Relaxed structures from a DFT study of an N dangling bond (backed by three Al) near the interface of Al2O3 on Al0.25Ga0.75N(0001)

They can include metastable forms and reference structures, such as a clean host or a free molecule. Learned potentials proposed many of the starting structures, and made any amorphous part.

A reaction's end (Al71Ga56H5N75O79, net moment 1 μB), relaxed in r2SCAN under constraints:
286
Lattice="11.4785 0 0 -0.4415 11.47 0 -0.3357 -0.4538 23.5157" pbc="T T T"
N 3.49 0.887 0.015
N 5.583 3.172 0.019
N 8.721 2.399 0.139
N 2.529 3.998 0.123
N 10.951 4.8 0.117
N 7.843 5.493 0.065
N 0.802 10.092 0.064
N 0.353 1.684 0.198
N 4.707 6.29 0.207
N 6.919 8.588 0.182
N 1.732 7.081 0.279
N 10.038 7.847 0.325
N 3.943 9.326 0.255
N 9.113 10.925 0.331
N 6.53 0.164 0.507
Al 5.169 1.458 0.74
Ga 2.179 2.178 0.726
Ga 7.349 3.719 0.687
Ga 10.475 3.01 0.75
Ga 4.324 4.46 0.763
Ga 1.221 5.255 0.809
Ga 9.569 6.003 0.81
Ga 6.538 6.761 0.781
Al 3.482 7.573 0.849
Ga 2.565 10.624 0.763
Ga 10.956 11.339 0.808
Al 8.289 0.722 0.898
Ga 0.352 8.354 0.852
Ga 8.661 9.095 0.9
Al 5.662 9.826 0.862
N 5.154 1.407 2.691
N 2.146 2.169 2.701
N 10.512 2.973 2.703
N 7.394 3.724 2.686
N 4.313 4.49 2.723
N 6.52 6.795 2.736
N 3.392 7.558 2.736
N 2.55 10.669 2.725
N 8.257 0.689 2.78
N 1.237 5.304 2.76
N 9.609 6.014 2.764
N 0.39 8.306 2.794
N 8.721 9.091 2.817
N 5.654 9.877 2.758
N 10.948 11.371 2.752
Al 6.501 0.184 3.316
Al 3.434 0.933 3.344
Ga 5.635 3.197 3.328
Ga 2.546 3.975 3.343
Ga 0.36 1.699 3.355
Ga 8.735 2.48 3.363
Ga 10.948 4.748 3.38
Ga 7.829 5.5 3.358
Ga 4.748 6.283 3.351
Al 1.678 7.045 3.377
Ga 10.065 7.807 3.382
Ga 6.95 8.575 3.41
Ga 3.863 9.362 3.353
Ga 0.807 10.115 3.398
Ga 9.166 10.889 3.4
N 6.519 0.178 5.231
N 3.4 0.895 5.26
N 0.31 1.722 5.314
N 8.783 2.479 5.32
N 5.644 3.216 5.284
N 2.542 3.976 5.297
N 10.926 4.704 5.341
N 7.81 5.543 5.312
N 4.793 6.314 5.31
N 1.663 7.035 5.275
N 10.033 7.837 5.334
N 3.836 9.386 5.303
N 0.824 10.125 5.345
N 6.989 8.559 5.36
N 9.172 10.836 5.351
Ga 8.281 0.679 5.921
Ga 5.176 1.426 5.897
Ga 2.096 2.191 5.946
Ga 7.414 3.733 5.921
Ga 4.318 4.506 5.892
Ga 9.605 6.024 5.92
Al 6.529 6.804 5.91
Ga 3.428 7.58 5.917
Ga 0.345 8.326 5.938
Al 8.734 9.084 5.933
Ga 5.632 9.87 5.91
Al 2.549 10.631 5.928
Ga 11.388 -0.083 5.963
Al 10.504 2.958 5.951
Ga 1.221 5.254 5.95
N 4.27 4.495 7.833
N 6.534 6.805 7.798
N 8.754 9.096 7.829
N 2.567 10.606 7.828
N -0.057 -0.052 7.922
N 8.286 0.705 7.883
N 5.161 1.444 7.851
N 2.058 2.227 7.925
N 10.5 2.903 7.862
N 7.44 3.698 7.874
N 1.252 5.224 7.927
N 9.619 6.011 7.863
N 3.433 7.622 7.87
N 0.348 8.315 7.887
N 5.585 9.875 7.861
Ga 5.629 3.234 8.438
Ga 4.759 6.298 8.414
Ga 6.963 8.617 8.439
Ga 6.503 0.191 8.5
Ga 3.397 0.921 8.51
Al 0.332 1.688 8.544
Al 8.75 2.446 8.464
Al 2.574 3.969 8.479
Ga 10.908 4.718 8.506
Ga 7.841 5.522 8.469
Ga 1.68 7.052 8.507
Ga 10.058 7.791 8.507
Al 3.857 9.377 8.471
Ga 0.809 10.094 8.537
Ga 9.194 10.884 8.499
N 8.779 2.464 10.349
N 4.769 6.278 10.333
N 5.605 3.269 10.376
N 2.655 3.979 10.39
N 7.814 5.534 10.418
N 6.939 8.696 10.375
N 3.856 9.414 10.369
N 9.215 10.882 10.447
N 6.462 0.204 10.465
N 3.369 0.889 10.482
N 0.305 1.681 10.494
N 10.877 4.695 10.479
N 1.694 7.029 10.482
N 10.063 7.758 10.455
N 0.852 10.045 10.504
Ga 7.407 3.713 10.917
Ga 1.237 5.199 10.889
Ga 5.125 1.513 11.029
Al 10.46 2.929 11.046
Al 4.385 4.562 10.984
Ga 6.504 6.863 10.957
Ga 3.496 7.597 10.974
Ga 8.748 9.106 11
Al 5.597 9.905 10.989
Ga 8.281 0.682 11.065
Ga 2.086 2.229 11.065
Ga 0.341 8.256 11.144
Al 2.554 10.599 11.113
Ga -0.06 -0.184 11.185
Ga 9.542 6.007 11.173
H 8.312 0.689 12.6
O 4.745 4.764 12.744
O 1.167 4.991 12.72
O 6.601 7.335 12.725
O 5.343 9.9 12.73
O 7.34 3.364 12.752
O 3.873 7.474 12.778
O 9.069 8.958 12.823
O 4.737 2.024 12.85
O 10.41 2.974 12.872
O 2.595 10.786 12.91
O 1.871 2.424 12.988
O 9.007 6.103 13.006
O 0.235 7.877 13.048
O -0.244 10.728 12.99
Al 5.694 3.389 13.624
Al 8.16 7.641 13.555
Al 8.765 2.845 13.747
Al 0.517 3.564 13.669
Al 5.324 8.283 13.694
Al 3.988 6.026 13.801
Al 0.838 6.374 13.782
Al 4.174 10.727 13.829
Al 10.576 9.192 13.946
Al 3.32 2.171 13.986
Al 1.143 11.161 14.186
O 8.688 1.278 14.626
O -0.361 5.349 14.596
O 2.405 6.17 14.655
O 5.544 0.397 14.817
O 4.141 3.551 14.836
Al 9.336 5.698 14.793
O 6.967 8.555 14.753
O 5.103 6.765 14.916
O 4.245 9.299 14.864
O 3.094 0.698 15
O 9.603 7.597 14.985
O 0.436 0.805 15.057
O 6.682 2.91 15.088
O 9.03 3.945 15.054
O 0.753 9.655 15.121
O 9.476 10.19 15.118
Al 10.166 0.443 15.26
Al 7.042 1.085 15.439
O 0.864 3.355 15.403
O 7.526 5.846 15.518
Al 8.002 9.54 15.843
Al 6.511 7.228 16.007
Al 7.499 4.136 16.178
Al -0.115 4.741 16.331
Al 4.508 0.756 16.354
Al 2.352 6.354 16.423
O 7.262 11.005 16.411
Al 0.552 1.929 16.552
Al 4.348 3.872 16.579
Al 4.03 9.028 16.554
O 2.512 8.103 16.731
O 10.309 1.276 16.785
O 9.746 5.69 16.815
Al 0.993 9.121 16.772
O 0.736 6.144 16.881
Al 9.651 7.472 16.904
O 6.146 1.337 17.042
O 7.987 8.164 16.979
O 3.815 2.275 17.124
O 5.929 4.428 17.222
O 5.311 7.945 17.215
O 3.265 5.118 17.288
O 10.809 8.78 17.293
O 3.951 10.661 17.295
O -0.213 3.409 17.549
O 8.483 3.704 17.666
Al 7.155 0.282 17.936
Al 9.604 2.385 17.949
O 1.51 1.329 17.991
O 1.57 9.814 18.363
O 8.477 1.109 18.649
Al 9.076 5.25 18.555
Al 3.252 2.237 18.799
O 9.721 7.12 18.859
Al 5.06 7.577 18.935
Al 5.886 4.55 19.042
Al 10.275 9.211 18.966
Al 1.517 -0.079 19.101
O 5.896 10.702 19.102
O 2.095 3.594 19.206
Al 2.921 5.22 19.241
O 3.735 8.722 19.249
O 8.676 10.022 19.184
Al 4.069 10.564 19.212
O -0.637 10.926 19.175
Al 0.268 3.367 19.335
O 4.642 5.917 19.299
O 1.684 6.561 19.358
O 3.393 0.536 19.464
O 10.545 2.065 19.484
O 4.774 3.203 19.526
O 10.641 4.849 19.492
Al 1.941 8.365 19.524
Al 9.838 0.388 19.554
O 7.523 5.122 19.572
Al -0.184 6.578 19.686
Al 7.11 9.584 19.711
O 6.49 7.994 19.796
O 0.115 8.432 19.942
O 1.569 -0.339 21.02
O 6.751 2.105 21.141
O 0.54 3.526 21.219
O 3.037 5.036 21.175
O 3.936 10.513 21.165
O 9.277 0.526 21.282
O 2.035 8.576 21.348
O 3.4 2.206 21.429
Al 5.203 2.889 21.407
O 5.782 4.694 21.424
Al 3.169 0.376 21.55
O 8.945 3.784 21.471
Al 7.585 5.048 21.508
O 10.821 6.297 21.456
O 7.265 9.636 21.477
O 8.019 6.835 21.601
O 4.813 7.561 21.594
O 10.024 9.202 21.619
Al 0.467 9.518 21.628
Al 10.599 4.48 21.718
H 6.422 0.523 21.806
Al 8.369 2.063 21.761
Al 2.23 3.554 21.757
Al 6.621 7.981 21.75
Al 4.454 5.821 21.856
Al 3.656 8.918 21.907
Al 9.625 7.464 22.013
Al 8.741 10.395 22.029
H 6.319 -0.015 22.411
H 0.016 1.205 22.692
H 1.361 6.651 22.774

A reaction's end (Al71Ga56H5N75O79, net moment 1 μB), relaxed in r2SCAN:
286
Lattice="11.4785 0 0 -0.4415 11.47 0 -0.3357 -0.4538 23.5157" pbc="T T T"
N 3.503 0.886 0.007
N 5.584 3.178 0.027
N 8.732 2.4 0.147
N 2.528 4.008 0.131
N 10.954 4.803 0.126
N 7.844 5.496 0.065
N 0.805 10.092 0.06
N 0.362 1.685 0.195
N 4.71 6.289 0.207
N 6.921 8.592 0.184
N 6.547 0.155 0.325
N 1.735 7.083 0.283
N 10.041 7.846 0.327
N 3.948 9.323 0.26
N 9.119 10.922 0.327
Al 5.181 1.455 0.714
Ga 2.192 2.179 0.715
Ga 7.352 3.723 0.684
Ga 10.487 3.011 0.757
Ga 4.325 4.463 0.766
Ga 1.223 5.26 0.819
Ga 9.569 6.004 0.814
Ga 6.539 6.762 0.779
Ga 2.569 10.627 0.754
Ga 10.962 11.34 0.804
Al 8.292 0.718 0.882
Al 3.486 7.57 0.853
Ga 0.356 8.356 0.852
Ga 8.667 9.093 0.9
Al 5.666 9.829 0.865
N 5.174 1.392 2.665
N 2.155 2.168 2.695
N 10.517 2.97 2.707
N 7.399 3.725 2.683
N 4.318 4.487 2.726
N 6.523 6.797 2.736
N 3.397 7.557 2.739
N 2.553 10.669 2.719
N 10.95 11.372 2.748
N 8.243 0.684 2.759
N 1.24 5.305 2.768
N 9.611 6.014 2.767
N 0.394 8.307 2.794
N 8.724 9.091 2.816
N 5.66 9.89 2.75
Al 6.503 0.183 3.337
Al 3.446 0.932 3.332
Ga 5.64 3.19 3.318
Ga 2.55 3.973 3.343
Ga 3.868 9.364 3.348
Ga 0.369 1.697 3.353
Ga 8.736 2.475 3.354
Ga 10.95 4.747 3.384
Ga 7.831 5.501 3.358
Ga 4.753 6.281 3.353
Al 1.682 7.046 3.38
Ga 10.069 7.808 3.383
Ga 6.952 8.578 3.407
Ga 0.81 10.116 3.395
Ga 9.165 10.892 3.392
N 6.523 0.178 5.239
N 3.408 0.895 5.251
N 0.315 1.721 5.312
N 8.786 2.475 5.313
N 5.648 3.212 5.278
N 2.546 3.975 5.296
N 10.929 4.704 5.343
N 7.813 5.542 5.312
N 4.797 6.313 5.311
N 1.666 7.035 5.277
N 10.036 7.838 5.334
N 3.841 9.386 5.3
N 0.828 10.126 5.342
N 9.174 10.838 5.345
N 6.991 8.56 5.358
Ga 8.287 0.679 5.925
Ga 5.178 1.428 5.901
Ga 2.102 2.189 5.944
Al 10.507 2.956 5.948
Ga 7.418 3.731 5.917
Ga 4.322 4.504 5.889
Ga 9.608 6.024 5.921
Al 6.532 6.804 5.91
Ga 3.431 7.58 5.916
Ga 0.349 8.327 5.938
Al 8.737 9.085 5.931
Ga 5.635 9.867 5.914
Al 2.553 10.632 5.924
Ga -0.087 -0.083 5.96
Ga 1.225 5.253 5.95
N 4.274 4.494 7.831
N 6.538 6.806 7.797
N 8.758 9.097 7.827
N 2.571 10.606 7.825
N -0.054 -0.052 7.92
N 8.289 0.705 7.884
N 5.164 1.444 7.853
N 2.062 2.226 7.923
N 10.502 2.902 7.86
N 7.444 3.697 7.871
N 1.256 5.224 7.927
N 9.622 6.011 7.863
N 3.437 7.622 7.869
N 0.352 8.315 7.887
N 5.589 9.874 7.863
Ga 5.633 3.234 8.44
Ga 4.763 6.297 8.414
Ga 6.967 8.617 8.44
Ga 6.506 0.191 8.502
Ga 3.4 0.921 8.511
Al 0.335 1.687 8.543
Al 8.754 2.446 8.465
Al 2.577 3.968 8.479
Ga 10.911 4.718 8.506
Ga 7.845 5.521 8.468
Ga 1.683 7.051 8.507
Ga 10.062 7.792 8.507
Al 3.86 9.378 8.472
Ga 0.812 10.094 8.537
Ga 9.199 10.883 8.501
N 8.782 2.464 10.35
N 4.772 6.278 10.333
N 5.609 3.269 10.377
N 2.658 3.979 10.39
N 7.817 5.534 10.417
N 6.943 8.696 10.375
N 3.859 9.414 10.369
N 9.219 10.882 10.447
N 6.465 0.204 10.465
N 3.372 0.889 10.483
N 0.308 1.681 10.494
N 10.88 4.694 10.478
N 1.697 7.028 10.482
N 10.066 7.757 10.454
N 0.855 10.045 10.504
Ga 7.41 3.713 10.919
Ga 1.24 5.199 10.89
Ga 5.128 1.513 11.031
Al 10.463 2.929 11.048
Al 4.388 4.561 10.986
Ga 6.508 6.862 10.957
Ga 3.499 7.597 10.973
Ga 8.752 9.106 11.001
Al 5.601 9.906 10.989
Ga 8.284 0.682 11.067
Ga 2.088 2.229 11.068
Ga 0.344 8.256 11.145
Al 2.558 10.599 11.115
Ga -0.056 -0.184 11.186
Ga 9.545 6.007 11.174
H 8.316 0.686 12.601
O 4.746 4.763 12.746
O 1.168 4.99 12.72
O 6.607 7.336 12.724
O 5.347 9.9 12.73
O 7.343 3.364 12.754
O 3.879 7.475 12.776
O 9.075 8.959 12.823
O 4.738 2.025 12.851
O 10.411 2.973 12.874
O 2.599 10.786 12.912
O 1.874 2.424 12.989
O 9.01 6.102 13.007
O 0.238 7.876 13.048
O -0.239 10.73 12.99
Al 5.695 3.389 13.627
Al 8.166 7.642 13.555
Al 0.517 3.565 13.673
Al 5.33 8.283 13.695
Al 8.767 2.846 13.751
Al 3.991 6.028 13.801
Al 0.838 6.372 13.784
Al 4.178 10.726 13.831
Al 10.581 9.193 13.948
Al 3.322 2.17 13.989
Al 1.146 11.162 14.189
O 8.692 1.277 14.628
O -0.36 5.342 14.594
O 2.408 6.169 14.651
O 5.545 0.398 14.817
O 4.147 3.545 14.842
Al 9.337 5.696 14.797
O 6.972 8.555 14.752
O 5.108 6.766 14.914
O 4.252 9.298 14.865
O 3.094 0.699 15.004
O 9.607 7.595 14.985
O 0.441 0.804 15.064
O 6.687 2.91 15.087
O 9.032 3.945 15.059
O 0.754 9.654 15.12
O 9.479 10.191 15.118
Al 10.17 0.444 15.264
Al 7.044 1.085 15.438
O 0.869 3.352 15.407
O 7.526 5.843 15.524
Al 8.005 9.541 15.843
Al 6.515 7.228 16.007
Al 7.497 4.133 16.186
Al -0.113 4.738 16.332
Al 4.508 0.758 16.358
Al 2.354 6.355 16.419
O 7.265 11.007 16.411
Al 0.559 1.926 16.561
Al 4.348 3.868 16.587
Al 4.034 9.025 16.556
O 2.514 8.104 16.725
O 10.315 1.271 16.793
O 9.748 5.692 16.818
Al 0.995 9.122 16.772
O 0.736 6.147 16.869
Al 9.655 7.475 16.904
O 6.149 1.34 17.04
O 7.992 8.168 16.979
O 3.812 2.273 17.136
O 5.93 4.417 17.235
O 5.318 7.941 17.216
O 3.269 5.123 17.286
O 10.811 8.785 17.296
O 3.953 10.658 17.293
O -0.212 3.406 17.549
O 8.486 3.703 17.67
Al 7.158 0.287 17.933
O 1.515 1.324 18.007
Al 9.607 2.385 17.952
O 1.575 9.812 18.363
Al 9.076 5.251 18.555
O 8.482 1.105 18.652
Al 3.252 2.237 18.817
O 9.722 7.131 18.862
Al 5.068 7.569 18.936
Al 10.273 9.207 18.972
Al 1.523 -0.086 19.114
Al 5.886 4.535 19.061
O 5.896 10.705 19.093
O 2.091 3.606 19.194
Al 2.915 5.227 19.238
O 3.736 8.709 19.236
O 8.677 10.022 19.206
Al 4.074 10.551 19.207
O -0.633 10.923 19.187
Al 0.267 3.376 19.337
O 4.645 5.909 19.302
O 1.677 6.564 19.346
O 3.413 0.527 19.476
O 10.546 2.069 19.489
O 4.779 3.18 19.535
O 10.641 4.857 19.483
Al 1.944 8.362 19.522
Al 9.845 0.39 19.557
O 7.525 5.122 19.576
Al -0.184 6.582 19.686
Al 7.104 9.598 19.717
O 6.491 8.005 19.804
O 0.119 8.435 19.947
O 1.601 -0.352 21.019
O 6.802 2.144 21.142
O 0.53 3.543 21.219
O 3.022 5.056 21.175
O 3.956 10.464 21.163
O 9.296 0.525 21.291
H 5.559 0.956 21.43
O 3.331 2.233 21.413
Al 5.194 2.834 21.411
O 5.779 4.676 21.419
O 2.036 8.552 21.35
Al 3.223 0.39 21.529
O 8.955 3.791 21.48
Al 7.579 5.043 21.508
O 10.822 6.3 21.457
O 7.229 9.676 21.492
O 8.015 6.842 21.604
O 4.819 7.546 21.597
O 10.018 9.195 21.618
Al 0.478 9.516 21.624
Al 10.599 4.49 21.73
Al 8.406 2.062 21.776
Al 2.212 3.579 21.764
Al 6.618 7.989 21.752
Al 4.458 5.805 21.852
Al 3.654 8.887 21.913
Al 9.624 7.461 22.015
Al 8.745 10.39 22.024
H 0.024 1.207 22.689
H 6.236 -0.341 22.816
H 1.367 6.651 22.778

A reaction's end (Al71Ga56H5N75O79, net moment 1 μB), relaxed in r2SCAN:
286
Lattice="11.4785 0 0 -0.4415 11.47 0 -0.3357 -0.4538 23.5157" pbc="T T T"
N 3.503 0.886 0.006
N 5.584 3.178 0.026
N 8.733 2.399 0.146
N 2.528 4.008 0.13
N 10.955 4.803 0.126
N 7.845 5.496 0.065
N 0.805 10.092 0.06
N 0.362 1.685 0.194
N 4.711 6.289 0.206
N 6.922 8.592 0.184
N 6.547 0.154 0.325
N 1.736 7.083 0.283
N 10.042 7.845 0.326
N 3.949 9.323 0.26
N 9.119 10.922 0.326
Al 5.182 1.454 0.714
Ga 2.192 2.179 0.714
Ga 7.353 3.723 0.683
Ga 10.488 3.011 0.756
Ga 4.325 4.463 0.765
Ga 1.224 5.26 0.818
Ga 9.57 6.004 0.813
Ga 6.539 6.762 0.779
Ga 2.57 10.627 0.754
Ga 10.962 11.34 0.803
Al 8.292 0.718 0.881
Al 3.486 7.57 0.852
Ga 0.356 8.355 0.851
Ga 8.667 9.092 0.899
Al 5.666 9.829 0.865
N 5.175 1.392 2.665
N 2.156 2.167 2.695
N 10.518 2.97 2.706
N 7.4 3.724 2.683
N 4.318 4.487 2.725
N 6.523 6.797 2.735
N 3.398 7.557 2.738
N 5.661 9.889 2.75
N 2.554 10.668 2.718
N 10.95 11.372 2.747
N 8.243 0.684 2.758
N 1.24 5.305 2.767
N 9.612 6.014 2.766
N 0.394 8.306 2.794
N 8.725 9.091 2.816
Al 6.504 0.183 3.337
Al 3.446 0.932 3.331
Ga 5.641 3.19 3.317
Ga 2.55 3.973 3.342
Ga 3.869 9.363 3.348
Ga 0.37 1.697 3.352
Ga 8.737 2.475 3.354
Ga 10.95 4.747 3.383
Ga 7.831 5.501 3.357
Ga 4.753 6.281 3.353
Al 1.683 7.046 3.38
Ga 10.07 7.807 3.383
Ga 6.953 8.577 3.406
Ga 0.81 10.116 3.394
Ga 9.166 10.891 3.392
N 6.524 0.178 5.238
N 3.409 0.895 5.25
N 0.316 1.721 5.311
N 8.787 2.475 5.312
N 5.648 3.212 5.277
N 2.547 3.974 5.296
N 10.93 4.704 5.342
N 7.813 5.542 5.312
N 4.798 6.312 5.31
N 1.667 7.035 5.277
N 10.037 7.837 5.334
N 3.841 9.386 5.3
N 0.829 10.126 5.342
N 9.175 10.837 5.345
N 6.992 8.56 5.357
Ga 8.288 0.679 5.924
Ga 5.179 1.428 5.9
Ga 2.102 2.189 5.943
Al 10.508 2.956 5.948
Ga 7.418 3.731 5.917
Ga 4.323 4.504 5.889
Ga 1.226 5.253 5.95
Ga 9.608 6.024 5.92
Al 6.533 6.804 5.909
Ga 3.432 7.58 5.916
Ga 0.35 8.326 5.937
Al 8.737 9.085 5.93
Ga 5.636 9.867 5.913
Al 2.554 10.631 5.924
Ga -0.086 -0.083 5.96
N 4.275 4.493 7.83
N 6.539 6.805 7.797
N 8.758 9.096 7.826
N 2.572 10.606 7.825
N -0.053 -0.052 7.919
N 8.29 0.704 7.884
N 5.165 1.444 7.852
N 2.063 2.226 7.922
N 10.503 2.902 7.859
N 7.444 3.697 7.87
N 1.257 5.223 7.926
N 9.623 6.01 7.863
N 3.438 7.622 7.869
N 0.352 8.315 7.886
N 5.59 9.874 7.862
Ga 5.634 3.234 8.439
Ga 4.763 6.297 8.413
Ga 6.967 8.616 8.439
Ga 6.507 0.191 8.501
Ga 3.4 0.921 8.511
Al 0.336 1.687 8.542
Al 8.754 2.446 8.464
Al 2.578 3.967 8.478
Ga 10.912 4.717 8.505
Ga 7.845 5.521 8.468
Ga 1.684 7.051 8.506
Ga 10.062 7.791 8.507
Al 3.861 9.377 8.471
Ga 0.813 10.094 8.537
Ga 9.199 10.883 8.5
N 8.782 2.464 10.349
N 4.773 6.277 10.332
N 5.609 3.269 10.376
N 2.659 3.978 10.389
N 7.818 5.533 10.417
N 6.944 8.695 10.374
N 3.86 9.414 10.368
N 9.219 10.882 10.447
N 6.465 0.204 10.464
N 3.372 0.889 10.482
N 0.308 1.681 10.493
N 10.881 4.694 10.478
N 1.698 7.028 10.481
N 10.067 7.757 10.454
N 0.856 10.044 10.503
Ga 7.411 3.712 10.919
Ga 1.24 5.198 10.889
Ga 5.128 1.513 11.031
Al 10.463 2.928 11.047
Al 4.388 4.561 10.985
Ga 6.509 6.862 10.957
Ga 3.5 7.596 10.973
Ga 8.753 9.105 11
Al 5.601 9.905 10.988
Ga 8.284 0.682 11.066
Ga 2.089 2.229 11.067
Ga 0.345 8.255 11.144
Al 2.558 10.599 11.114
Ga -0.055 -0.184 11.185
Ga 9.546 6.006 11.173
H 8.314 0.686 12.601
O 4.747 4.763 12.746
O 1.169 4.99 12.719
O 6.608 7.335 12.723
O 5.348 9.899 12.729
O 4.738 2.025 12.85
O 7.343 3.364 12.753
O 3.88 7.475 12.776
O 9.075 8.958 12.822
O 10.412 2.973 12.873
O 2.601 10.786 12.912
O 1.874 2.424 12.989
O 9.011 6.101 13.007
O 0.239 7.875 13.048
O -0.238 10.73 12.99
Al 5.696 3.389 13.626
Al 8.167 7.641 13.554
Al 0.517 3.565 13.673
Al 5.331 8.282 13.694
Al 8.767 2.846 13.751
Al 3.992 6.027 13.8
Al 0.839 6.372 13.783
Al 4.18 10.725 13.83
Al 10.582 9.194 13.947
Al 3.322 2.17 13.988
Al 1.147 11.163 14.189
O 8.693 1.278 14.629
O -0.36 5.342 14.594
O 2.409 6.169 14.65
O 5.544 0.398 14.817
O 4.147 3.545 14.842
Al 9.338 5.696 14.797
O 6.973 8.554 14.752
O 5.109 6.766 14.914
O 4.253 9.297 14.864
O 3.093 0.7 15.004
O 9.607 7.595 14.985
O 0.441 0.804 15.063
O 6.688 2.909 15.087
O 9.033 3.944 15.059
O 0.755 9.655 15.12
O 9.479 10.19 15.118
Al 10.17 0.443 15.264
Al 7.044 1.084 15.437
O 0.869 3.352 15.406
O 7.527 5.843 15.524
Al 8.006 9.541 15.842
Al 6.516 7.228 16.007
Al 7.498 4.133 16.185
Al -0.112 4.738 16.332
Al 4.508 0.758 16.358
Al 2.355 6.355 16.419
O 7.265 11.006 16.41
Al 0.56 1.926 16.56
Al 4.348 3.867 16.587
Al 4.034 9.024 16.555
O 2.515 8.104 16.725
O 10.315 1.271 16.793
O 9.748 5.692 16.818
Al 0.996 9.122 16.772
O 0.737 6.147 16.869
Al 9.656 7.475 16.904
O 6.149 1.339 17.039
O 7.992 8.167 16.979
O 3.812 2.273 17.136
O 5.93 4.416 17.235
O 5.318 7.941 17.216
O 3.269 5.123 17.286
O 10.812 8.785 17.295
O 3.953 10.658 17.293
O -0.212 3.406 17.549
O 8.487 3.702 17.669
Al 7.158 0.287 17.932
O 1.515 1.324 18.007
Al 9.607 2.384 17.952
O 1.575 9.812 18.363
Al 9.076 5.251 18.555
O 8.482 1.105 18.652
Al 3.254 2.237 18.818
O 9.723 7.131 18.861
Al 5.068 7.569 18.935
Al 10.274 9.207 18.972
Al 1.524 -0.086 19.114
Al 5.886 4.535 19.061
O 5.896 10.704 19.091
O 2.092 3.606 19.194
Al 2.916 5.226 19.238
O 3.737 8.709 19.236
O 8.678 10.022 19.205
Al 4.074 10.551 19.206
O -0.632 10.922 19.187
Al 0.268 3.375 19.336
O 4.645 5.909 19.302
O 1.678 6.564 19.346
O 3.414 0.527 19.477
O 10.546 2.069 19.489
O 4.78 3.18 19.536
O 10.642 4.857 19.483
Al 1.944 8.362 19.521
Al 9.845 0.389 19.557
O 7.526 5.122 19.576
Al -0.184 6.581 19.686
Al 7.104 9.598 19.717
O 6.492 8.005 19.804
O 0.119 8.435 19.947
O 1.602 -0.352 21.019
O 6.802 2.141 21.143
O 0.53 3.542 21.219
O 3.022 5.056 21.175
O 3.958 10.465 21.163
O 9.297 0.525 21.291
O 2.037 8.553 21.35
H 5.553 0.952 21.436
O 3.332 2.233 21.412
Al 5.196 2.833 21.411
O 5.78 4.676 21.419
Al 3.224 0.39 21.528
O 8.955 3.791 21.479
Al 7.58 5.044 21.508
O 10.822 6.3 21.457
O 7.229 9.677 21.491
O 8.015 6.841 21.604
O 4.82 7.546 21.597
O 10.018 9.195 21.618
Al 0.479 9.516 21.624
Al 10.599 4.49 21.729
Al 8.407 2.061 21.774
Al 2.212 3.579 21.764
Al 6.618 7.989 21.752
Al 4.459 5.805 21.851
Al 3.654 8.887 21.912
Al 9.624 7.461 22.014
Al 8.745 10.39 22.024
H 0.024 1.207 22.688
H 6.234 -0.341 22.816
H 1.369 6.651 22.777
